Relaxed structures from a DFT study of an N dangling bond (backed by two Si) near the interface of Si3N4 on Si(001)

They can include metastable forms and reference structures, such as a clean host or a free molecule. Learned potentials proposed many of the starting structures, and made any amorphous part.

A reaction's end (H20N72Si163), relaxed in r2SCAN:
255
Lattice="11.5491 0 0 0 11.5491 0 0.5542 0.4135 28.1478" pbc="T T T"
N 6.864 3.53 0.028
Si 6.566 8.949 0.042
N 11.405 5.027 0.09
N 6.561 10.637 0.123
H 0.11 5.991 0.27
N 4.041 3.934 0.465
N 4.161 0.223 0.573
Si 9.717 0.457 0.799
Si 9.926 4.557 0.978
Si 9.721 8.468 0.971
Si 2.482 3.46 1.145
Si 5.644 3.798 1.213
Si 2.552 11.519 1.237
Si 2.816 7.725 1.326
Si 5.65 11.414 1.412
Si 5.213 7.833 1.544
Si 9.969 2.369 2.218
Si 2.126 5.664 2.342
Si 9.77 6.389 2.375
Si 5.886 5.808 2.507
Si 9.632 10.205 2.484
Si 5.994 1.917 2.577
Si 2.164 9.637 2.575
Si 2.268 1.805 2.704
Si 5.717 9.677 2.929
Si 8.037 2.162 3.725
Si 0.184 6.055 3.7
Si 0.201 2.147 3.789
Si 7.874 6.05 3.771
Si 0.1 9.883 3.767
Si 3.966 5.772 3.886
Si 7.825 9.848 3.953
Si 4.146 1.93 4.055
Si 3.84 9.734 4.219
Si 0.181 4.109 5.11
Si 7.928 4.079 5.117
Si 0.166 7.926 5.141
Si 0.164 0.223 5.194
Si 7.892 0.27 5.226
Si 7.852 7.886 5.241
Si 4.045 3.927 5.3
Si 3.948 7.699 5.318
Si 4.003 0.121 5.493
Si 9.826 4.059 6.517
Si 9.808 0.179 6.601
Si 2.061 4.031 6.562
Si 6.018 4.031 6.56
Si 2.02 7.846 6.612
Si 5.929 7.838 6.599
Si 9.808 7.859 6.553
Si 2.011 0.202 6.688
Si 6.011 0.185 6.684
Si 9.809 2.151 7.916
Si 9.81 5.949 7.937
Si 5.974 2.147 7.979
Si 2.036 2.153 7.985
Si 2.052 5.932 7.958
Si 5.965 5.931 7.958
Si 2.065 9.767 7.974
Si 5.969 9.755 7.974
Si 9.804 9.768 7.952
Si 7.906 2.15 9.316
Si 4.005 2.154 9.294
Si 11.684 2.151 9.348
Si 7.884 5.948 9.311
Si 11.71 5.932 9.336
Si 4.006 5.956 9.285
Si 7.881 9.738 9.339
Si 4.017 9.774 9.305
Si 11.714 9.745 9.351
Si 4.014 0.185 10.594
Si 7.888 0.183 10.601
Si 11.713 0.175 10.625
Si 3.995 4.07 10.68
Si 7.876 4.066 10.714
Si 11.714 4.061 10.741
Si 4.012 7.846 10.698
Si 7.869 7.818 10.739
Si 11.726 7.817 10.745
Si 5.947 0.222 11.921
Si 2.101 0.203 11.957
Si 5.91 4.084 12.042
Si 9.795 11.671 11.964
Si 2.109 4.079 12.097
Si 9.794 4.072 12.088
Si 2.117 7.831 12.122
Si 5.914 7.828 12.1
Si 9.794 7.782 12.104
Si 5.879 2.126 13.312
Si 9.804 2.059 13.262
Si 9.794 9.756 13.35
Si 2.072 9.855 13.331
Si 5.972 9.87 13.276
Si 2.144 2.102 13.352
Si 2.14 5.93 13.602
Si 5.878 5.912 13.56
Si 9.8 5.917 13.589
Si 7.853 2.022 14.524
Si 11.724 2.022 14.59
Si 4.044 10.024 14.575
Si 7.861 9.736 14.672
Si 11.704 9.774 14.711
Si 4.023 2.19 14.792
Si 7.81 5.847 14.915
Si 11.759 5.922 14.984
Si 4.024 5.924 15.119
Si 7.857 11.719 15.913
Si 4.116 8.222 15.976
Si 11.635 11.722 16.014
Si 4.014 0.281 16.133
Si 7.875 3.745 16.071
Si 11.72 3.789 16.094
Si 7.768 7.865 16.144
Si 11.833 7.972 16.243
Si 4.002 3.798 16.577
H 9.609 9.786 17.136
Si 9.683 0.676 17.284
Si 9.802 3.152 17.28
Si 9.736 8.296 17.309
Si 2.348 8.673 17.395
Si 6.045 11.708 17.381
Si 1.978 11.781 17.395
Si 5.908 8.533 17.463
Si 6.192 3.218 17.641
Si 1.807 3.302 17.732
N 6.085 10.137 18.173
N 2.084 10.237 18.254
N 6.327 1.555 18.448
N 1.605 1.633 18.478
N 2.771 7.431 18.549
N 5.658 7.383 18.744
H 6.393 6.684 18.82
N 9.815 3.999 18.87
N 6.665 4.339 18.943
N 1.346 4.522 18.941
H 11.587 7.177 18.906
H 6.813 10.098 18.898
H 4.073 11.593 19.273
N 4.029 5.099 19.434
Si 4.184 6.833 19.407
Si 9.919 11.151 19.405
H 3.913 0.742 19.472
Si 1.358 7.329 19.545
N 11.122 9.885 19.452
Si 9.815 8.709 19.616
Si 8.239 4.069 19.671
Si 11.34 4.246 19.758
Si 1.235 10.144 19.797
Si 0.771 1.36 20.053
N 8.737 10.072 20.121
N 10.658 0.866 20.233
Si 6.44 1.683 20.214
Si 5.383 4.301 20.183
Si 2.482 4.891 20.262
H 10.037 1.65 20.406
N 7.842 2.621 20.614
N 1.638 8.729 20.554
N 5.123 2.7 20.692
N 0.507 2.92 20.656
N 1.753 6.328 20.821
N 1.579 11.528 20.818
H 4.002 10.206 20.898
N 9.299 7.757 20.989
H 6.13 8.66 21.046
N 8.404 5.048 21.087
N 4.163 7.172 21.185
N 10.962 5.066 21.269
N 6.013 0.561 21.508
Si 2.585 7.721 21.534
H 6.532 5.788 21.605
Si 8.351 9.212 21.603
N 5.792 5.099 21.663
Si 9.606 6.149 21.684
N 6.625 9.213 21.744
N 3.104 4.37 21.809
N 3.997 10.39 21.902
Si 11.258 3.485 22.044
Si 8.311 3.589 21.995
Si 4.901 1.793 22.152
Si 4.297 5.702 22.211
Si 2.659 11.47 22.231
Si 5.711 10.572 22.296
N 3.184 1.572 22.353
N 9.794 2.776 22.383
H 11.602 8.767 22.492
Si 2.516 3.102 22.832
H 11.034 11.562 22.801
N 11.316 7.97 23.05
N 2.42 8.077 23.119
N 0.832 3.036 23.214
N 8.973 9.536 23.232
N 9.299 6.413 23.42
N 7.999 3.805 23.707
N 5.45 2.031 23.813
Si 9.826 8.081 23.832
N 2.105 10.838 23.809
N 10.9 11.519 23.811
N 8.231 0.941 23.857
Si 9.114 2.411 23.904
N 4.227 5.943 23.915
Si 1.113 7.428 23.936
N 6.062 10.821 24.005
N 1.365 5.785 24.088
H 4.446 7.922 24.241
Si 9.236 11.078 24.178
Si 2.679 9.247 24.319
Si 6.597 0.88 24.444
N 3.09 3.524 24.372
H 0.603 5.271 24.52
Si 8.398 5.323 24.479
Si 2.833 5.199 24.743
N 4.311 8.819 24.698
Si 11.993 2.741 24.838
Si 0.806 11.537 24.775
N 7.05 6.298 24.886
Si 5.503 5.636 25.018
N 10.286 2.507 25.072
Si 4.475 2.792 25.067
N 1.413 8.431 25.33
Si 5.567 9.767 25.289
N 1.301 1.483 25.533
N 10.105 8.394 25.556
N 5.246 4.135 25.791
N 11.954 4.083 25.899
N 8.817 10.834 25.856
N 9.12 4.881 26.011
N 11.895 10.712 26.148
N 6.584 1.008 26.188
Si 10.314 3.72 26.25
N 3.932 1.728 26.313
N 6.99 8.837 26.282
Si 11.671 9.034 26.265
Si 6.776 7.073 26.444
Si 8.827 9.222 26.355
N 2.82 5.334 26.484
N 4.757 10.577 26.523
N 5.2 6.516 26.57
Si 2.313 1.715 26.939
Si 5.044 0.632 27
H 4.045 10.036 26.996
Si 8.009 11.937 27.031
Si 4.448 5.059 27.07
Si 1.422 4.574 27.157
H 10.271 3.254 27.633
Si 8.589 5.081 27.68
N 7.798 6.581 27.689
Si 12.004 11.075 27.826
N 9.041 1.328 27.899
N 2.062 3.179 27.937
H 2.989 8.323 28.043
N 11.61 9.246 28.032
N 2.044 11.881 27.994
H 7.757 2.975 28.12
H 8.39 7.311 28.075
N 8.848 9 28.065

A reaction's end (H20N72Si163), relaxed in HSE06:
255
Lattice="11.5491 0 0 0 11.5491 0 0.5542 0.4135 28.1478" pbc="T T T"
N 6.868 3.532 0.037
Si 6.557 8.944 0.034
N 11.413 5.011 0.113
N 6.548 10.631 0.124
H 0.091 5.986 0.262
N 4.044 3.943 0.468
N 4.154 0.228 0.578
Si 9.708 0.451 0.807
Si 9.925 4.551 0.983
Si 9.716 8.471 0.964
Si 2.49 3.464 1.146
Si 5.644 3.801 1.215
Si 2.547 11.523 1.239
Si 2.822 7.724 1.347
Si 5.641 11.41 1.413
Si 5.215 7.832 1.557
Si 9.964 2.364 2.221
Si 2.129 5.66 2.348
Si 9.773 6.388 2.373
Si 5.889 5.806 2.513
Si 9.632 10.202 2.486
Si 5.991 1.915 2.576
Si 2.17 9.641 2.584
Si 2.269 1.808 2.707
Si 5.717 9.678 2.934
Si 8.035 2.158 3.727
Si 0.187 6.053 3.701
Si 0.2 2.147 3.789
Si 7.878 6.049 3.774
Si 0.102 9.882 3.769
Si 3.969 5.771 3.888
Si 7.827 9.847 3.956
Si 4.148 1.929 4.058
Si 3.843 9.737 4.226
Si 0.182 4.108 5.111
Si 7.93 4.077 5.117
Si 0.17 7.924 5.141
Si 0.166 0.223 5.194
Si 7.895 0.269 5.228
Si 7.855 7.884 5.243
Si 4.048 3.927 5.302
Si 3.952 7.699 5.316
Si 4.007 0.123 5.498
Si 9.829 4.057 6.518
Si 9.811 0.177 6.602
Si 2.064 4.03 6.562
Si 6.021 4.03 6.56
Si 2.024 7.846 6.611
Si 5.931 7.837 6.598
Si 9.812 7.857 6.554
Si 2.013 0.201 6.689
Si 6.015 0.184 6.686
Si 9.813 2.149 7.917
Si 9.814 5.946 7.937
Si 5.978 2.146 7.979
Si 2.04 2.153 7.984
Si 2.057 5.931 7.956
Si 5.968 5.93 7.957
Si 2.069 9.766 7.973
Si 5.973 9.753 7.974
Si 9.808 9.766 7.952
Si 7.91 2.149 9.315
Si 11.689 2.149 9.346
Si 4.009 2.152 9.293
Si 7.887 5.947 9.31
Si 11.716 5.931 9.334
Si 4.01 5.955 9.284
Si 7.886 9.736 9.339
Si 4.02 9.771 9.305
Si 11.719 9.742 9.35
Si 4.018 0.183 10.593
Si 7.892 0.182 10.599
Si 11.719 0.174 10.622
Si 4.001 4.068 10.678
Si 7.88 4.064 10.711
Si 11.725 4.059 10.736
Si 4.016 7.843 10.698
Si 7.872 7.816 10.738
Si 11.73 7.814 10.745
Si 5.951 0.219 11.92
Si 2.105 0.201 11.955
Si 5.914 4.081 12.041
Si 9.801 11.671 11.959
Si 2.118 4.075 12.097
Si 9.804 4.073 12.074
Si 2.122 7.826 12.121
Si 5.919 7.823 12.1
Si 9.798 7.78 12.103
Si 9.815 2.064 13.248
Si 5.884 2.121 13.312
Si 9.797 9.758 13.345
Si 2.075 9.852 13.327
Si 5.979 9.867 13.274
Si 2.154 2.096 13.354
Si 2.146 5.926 13.601
Si 5.882 5.907 13.559
Si 9.808 5.909 13.581
Si 7.867 2.029 14.509
Si 11.728 2.028 14.583
Si 4.048 10.017 14.568
Si 7.868 9.737 14.671
Si 11.706 9.777 14.706
Si 4.032 2.176 14.798
Si 7.822 5.828 14.906
Si 11.762 5.916 14.979
Si 4.029 5.919 15.119
Si 7.873 11.733 15.897
Si 4.123 8.221 15.975
Si 11.643 11.73 16.003
Si 4.025 0.26 16.14
Si 7.871 3.73 16.077
Si 11.72 3.786 16.097
Si 7.796 7.849 16.12
Si 11.832 7.971 16.231
Si 4 3.792 16.573
H 9.617 9.801 17.122
Si 9.695 0.674 17.28
Si 9.801 3.144 17.284
Si 9.746 8.312 17.306
Si 5.946 8.503 17.433
Si 2.335 8.668 17.379
Si 6.072 11.698 17.369
Si 1.981 11.782 17.39
Si 6.177 3.199 17.648
Si 1.81 3.299 17.734
N 6.226 10.111 18.101
N 2.047 10.235 18.228
N 6.296 1.537 18.459
N 1.624 1.632 18.476
N 2.756 7.413 18.526
H 6.351 6.609 18.74
N 5.656 7.349 18.705
H 6.994 10.076 18.781
N 9.809 3.985 18.872
N 6.654 4.323 18.941
N 1.34 4.514 18.942
H 11.582 7.192 18.89
N 4.021 5.094 19.429
Si 4.176 6.83 19.392
H 4.621 9.7 19.393
Si 9.933 11.144 19.402
Si 1.357 7.327 19.531
H 3.927 9.458 19.529
N 11.126 9.874 19.46
Si 9.817 8.706 19.62
Si 8.231 4.058 19.672
Si 11.335 4.236 19.758
Si 1.239 10.144 19.788
Si 0.793 1.358 20.047
N 8.747 10.069 20.118
N 10.681 0.858 20.22
Si 6.421 1.686 20.221
Si 5.372 4.295 20.185
Si 2.476 4.893 20.259
H 10.066 1.639 20.417
N 1.655 8.728 20.534
N 7.827 2.621 20.619
N 5.108 2.7 20.699
N 0.508 2.916 20.657
N 1.741 6.328 20.813
N 1.609 11.527 20.805
N 9.293 7.76 20.992
H 3.987 10.16 21.001
N 8.399 5.045 21.083
H 6.12 8.67 21.074
N 4.154 7.167 21.172
N 10.952 5.058 21.265
N 5.995 0.567 21.514
Si 2.576 7.711 21.528
H 6.53 5.78 21.592
Si 8.351 9.218 21.603
N 5.785 5.1 21.656
Si 9.599 6.147 21.685
N 3.099 4.377 21.807
N 6.626 9.237 21.751
Si 11.252 3.482 22.042
Si 8.309 3.588 21.994
N 3.998 10.416 21.985
Si 4.887 1.795 22.16
Si 4.29 5.701 22.203
Si 5.713 10.589 22.325
Si 2.654 11.486 22.251
N 3.171 1.586 22.364
N 9.789 2.767 22.377
H 11.598 8.753 22.487
Si 2.508 3.116 22.833
H 11.017 11.578 22.816
N 11.311 7.961 23.047
N 2.413 8.087 23.111
N 0.826 3.054 23.216
N 8.976 9.545 23.228
N 9.286 6.421 23.417
N 8.008 3.81 23.704
N 5.439 2.028 23.821
Si 9.821 8.087 23.825
N 2.075 10.855 23.814
N 10.881 11.538 23.823
N 8.226 0.952 23.873
Si 9.117 2.416 23.904
N 4.226 5.945 23.91
Si 1.111 7.436 23.938
N 6.079 10.824 24.028
N 1.371 5.796 24.104
Si 9.223 11.083 24.186
H 4.426 7.938 24.257
Si 2.666 9.268 24.306
N 3.081 3.528 24.376
Si 6.594 0.887 24.46
H 0.614 5.282 24.541
Si 8.397 5.326 24.48
Si 2.837 5.203 24.749
N 4.294 8.838 24.707
Si 11.997 2.758 24.841
Si 0.786 11.553 24.784
N 7.046 6.291 24.894
Si 5.495 5.638 25.018
N 10.291 2.53 25.067
Si 4.464 2.79 25.071
N 1.401 8.453 25.318
Si 5.561 9.772 25.3
N 1.292 1.494 25.541
N 10.097 8.406 25.549
N 5.232 4.138 25.788
N 11.954 4.095 25.907
N 8.799 10.835 25.859
N 9.12 4.892 26.014
N 6.578 1.017 26.202
N 11.878 10.726 26.154
N 3.926 1.725 26.316
Si 10.314 3.732 26.253
N 6.982 8.834 26.289
Si 11.659 9.05 26.255
Si 6.771 7.068 26.447
Si 8.818 9.225 26.355
N 2.819 5.337 26.491
N 4.761 10.578 26.539
N 5.195 6.513 26.565
Si 2.309 1.716 26.945
Si 5.041 0.634 27.008
H 4.035 10.044 26.994
Si 7.999 11.934 27.04
Si 4.444 5.058 27.071
Si 1.426 4.572 27.166
H 10.255 3.247 27.633
Si 8.586 5.084 27.682
N 7.788 6.582 27.698
Si 11.994 11.078 27.832
N 9.033 1.318 27.911
N 2.071 3.181 27.942
N 11.6 9.253 28.023
N 2.033 11.886 28.002
H 7.76 2.979 28.129
H 8.383 7.314 28.072
H 2.996 8.322 28.066
N 8.84 8.997 28.062

A reaction's end (H20N72Si163), relaxed in HSE06:
255
Lattice="11.5491 0 0 0 11.5491 0 0.5542 0.4135 28.1478" pbc="T T T"
N 6.87 3.531 0.037
Si 6.557 8.942 0.031
N 11.414 5.007 0.111
N 6.548 10.629 0.12
H 0.093 5.982 0.258
N 4.045 3.941 0.469
N 4.155 0.221 0.574
Si 9.708 0.451 0.802
Si 9.927 4.548 0.982
Si 9.716 8.471 0.963
Si 2.491 3.461 1.146
Si 5.646 3.8 1.216
Si 2.548 11.519 1.237
Si 2.822 7.723 1.347
Si 5.642 11.407 1.41
Si 5.215 7.831 1.555
Si 9.964 2.362 2.219
Si 2.131 5.658 2.348
Si 9.775 6.388 2.372
Si 5.89 5.805 2.513
Si 9.634 10.202 2.485
Si 5.991 1.913 2.575
Si 2.171 9.64 2.584
Si 2.27 1.805 2.706
Si 5.718 9.676 2.933
Si 8.035 2.158 3.726
Si 0.188 6.053 3.701
Si 0.201 2.146 3.788
Si 7.88 6.049 3.773
Si 0.103 9.882 3.769
Si 3.97 5.77 3.889
Si 7.828 9.847 3.955
Si 4.148 1.929 4.058
Si 3.844 9.737 4.226
Si 0.182 4.107 5.111
Si 7.931 4.077 5.117
Si 0.17 7.924 5.142
Si 0.166 0.223 5.195
Si 7.896 0.269 5.228
Si 7.856 7.885 5.242
Si 4.049 3.926 5.303
Si 3.952 7.699 5.317
Si 4.007 0.124 5.499
Si 9.829 4.057 6.518
Si 9.811 0.178 6.603
Si 2.063 4.03 6.563
Si 6.022 4.03 6.561
Si 2.024 7.846 6.613
Si 5.932 7.838 6.599
Si 9.812 7.858 6.554
Si 2.013 0.203 6.69
Si 6.016 0.185 6.687
Si 9.812 2.15 7.918
Si 9.813 5.948 7.937
Si 5.979 2.147 7.981
Si 2.039 2.154 7.987
Si 2.055 5.932 7.959
Si 5.969 5.931 7.959
Si 2.069 9.767 7.974
Si 5.973 9.754 7.975
Si 9.808 9.767 7.952
Si 4.009 2.155 9.295
Si 7.91 2.15 9.318
Si 11.687 2.151 9.35
Si 7.887 5.948 9.312
Si 11.713 5.933 9.337
Si 4.009 5.956 9.285
Si 7.885 9.738 9.341
Si 4.02 9.773 9.306
Si 11.718 9.744 9.352
Si 4.017 0.185 10.594
Si 7.891 0.183 10.602
Si 11.716 0.175 10.625
Si 3.999 4.071 10.68
Si 7.88 4.066 10.715
Si 11.717 4.062 10.742
Si 4.016 7.845 10.699
Si 7.872 7.817 10.74
Si 11.729 7.817 10.747
Si 5.95 0.222 11.922
Si 2.104 0.204 11.956
Si 5.914 4.085 12.043
Si 9.799 11.672 11.965
Si 2.112 4.08 12.096
Si 9.797 4.074 12.089
Si 2.121 7.83 12.123
Si 5.917 7.827 12.102
Si 9.797 7.783 12.106
Si 5.882 2.125 13.312
Si 9.808 2.061 13.262
Si 2.075 9.856 13.33
Si 5.977 9.87 13.277
Si 2.147 2.102 13.351
Si 9.796 9.758 13.35
Si 2.142 5.929 13.602
Si 5.881 5.911 13.562
Si 9.803 5.918 13.591
Si 7.857 2.025 14.524
Si 11.727 2.025 14.59
Si 4.047 10.023 14.574
Si 7.864 9.739 14.675
Si 11.706 9.776 14.71
Si 4.026 2.188 14.79
Si 7.814 5.847 14.919
Si 11.762 5.923 14.984
Si 4.026 5.919 15.118
Si 7.86 11.724 15.914
Si 4.116 8.219 15.972
Si 11.641 11.725 16.011
Si 4.017 0.279 16.133
Si 7.874 3.743 16.075
Si 11.72 3.789 16.096
Si 7.773 7.869 16.145
Si 11.835 7.976 16.241
Si 4.001 3.795 16.575
H 9.618 9.806 17.126
Si 9.69 0.678 17.279
Si 9.801 3.15 17.283
Si 9.742 8.315 17.305
Si 2.347 8.677 17.391
Si 6.048 11.71 17.382
Si 1.982 11.783 17.395
Si 5.906 8.533 17.458
Si 6.189 3.213 17.646
Si 1.806 3.301 17.733
N 6.097 10.136 18.161
N 2.084 10.238 18.247
N 1.609 1.635 18.475
N 6.324 1.557 18.451
N 2.767 7.431 18.543
N 5.645 7.384 18.736
H 6.379 6.689 18.818
N 9.811 3.993 18.871
N 6.659 4.335 18.944
N 1.342 4.517 18.942
H 11.586 7.192 18.887
H 6.825 10.095 18.882
H 4.083 11.575 19.247
N 4.023 5.097 19.43
Si 4.174 6.832 19.405
N 11.13 9.882 19.443
Si 9.931 11.147 19.395
H 3.92 0.722 19.455
Si 1.357 7.331 19.536
Si 9.823 8.71 19.616
Si 8.235 4.068 19.672
Si 11.336 4.241 19.759
Si 1.241 10.145 19.791
Si 0.777 1.359 20.046
N 8.754 10.07 20.118
N 10.668 0.864 20.219
Si 6.434 1.694 20.217
Si 5.378 4.3 20.183
Si 2.477 4.894 20.259
H 10.05 1.642 20.413
N 1.639 8.728 20.546
N 7.835 2.629 20.619
N 5.116 2.702 20.697
N 0.506 2.918 20.655
N 1.746 6.329 20.814
N 1.587 11.53 20.811
H 4.002 10.214 20.911
N 9.304 7.762 20.991
H 6.138 8.677 21.047
N 8.402 5.053 21.086
N 4.154 7.167 21.18
N 10.956 5.06 21.268
N 6.013 0.573 21.514
Si 2.578 7.717 21.529
H 6.533 5.778 21.601
Si 8.361 9.219 21.601
N 5.786 5.101 21.658
Si 9.605 6.151 21.687
N 6.635 9.234 21.738
N 3.1 4.373 21.806
N 4.002 10.404 21.911
Si 11.256 3.483 22.042
Si 8.315 3.594 21.995
Si 4.899 1.795 22.158
Si 4.29 5.699 22.205
Si 2.658 11.477 22.23
Si 5.716 10.585 22.299
N 3.182 1.577 22.355
N 9.792 2.772 22.379
H 11.602 8.736 22.474
Si 2.513 3.107 22.83
H 11.024 11.575 22.81
N 11.313 7.954 23.049
N 2.414 8.08 23.114
N 0.831 3.046 23.214
N 8.979 9.543 23.229
N 9.287 6.42 23.418
N 8.009 3.809 23.705
N 5.446 2.029 23.819
Si 9.824 8.085 23.826
N 2.094 10.846 23.802
N 10.892 11.532 23.818
N 8.231 0.947 23.87
Si 9.118 2.414 23.903
N 4.227 5.941 23.912
Si 1.112 7.428 23.938
N 6.067 10.821 24.009
N 1.372 5.788 24.104
H 4.428 7.929 24.25
Si 9.233 11.081 24.185
Si 2.668 9.257 24.309
N 3.087 3.521 24.372
Si 6.595 0.88 24.45
H 0.615 5.274 24.542
Si 8.399 5.324 24.48
Si 2.839 5.195 24.748
N 4.299 8.832 24.695
Si 11.999 2.75 24.839
Si 0.801 11.546 24.775
N 7.047 6.288 24.893
Si 5.496 5.635 25.018
N 10.292 2.524 25.067
Si 4.469 2.787 25.07
N 1.404 8.445 25.319
Si 5.563 9.769 25.289
N 1.3 1.488 25.535
N 10.1 8.403 25.549
N 5.234 4.135 25.789
N 11.957 4.087 25.906
N 8.806 10.832 25.857
N 9.123 4.888 26.014
N 11.89 10.722 26.147
N 6.579 1.005 26.192
N 3.93 1.721 26.314
Si 10.316 3.727 26.252
N 6.985 8.832 26.284
Si 11.661 9.047 26.254
Si 6.772 7.067 26.446
Si 8.821 9.222 26.353
N 2.821 5.331 26.489
N 4.76 10.571 26.529
N 5.196 6.511 26.565
Si 2.314 1.713 26.942
Si 5.043 0.626 27.003
H 4.038 10.035 26.988
Si 8.001 11.93 27.036
Si 4.446 5.056 27.071
Si 1.427 4.566 27.165
H 10.258 3.246 27.633
Si 8.588 5.082 27.681
N 7.791 6.58 27.695
Si 11.996 11.077 27.825
N 9.031 1.317 27.908
N 2.073 3.177 27.941
N 11.598 9.255 28.02
N 2.035 11.884 28
H 7.762 2.977 28.129
H 8.385 7.313 28.07
H 2.995 8.32 28.066
N 8.84 8.995 28.061
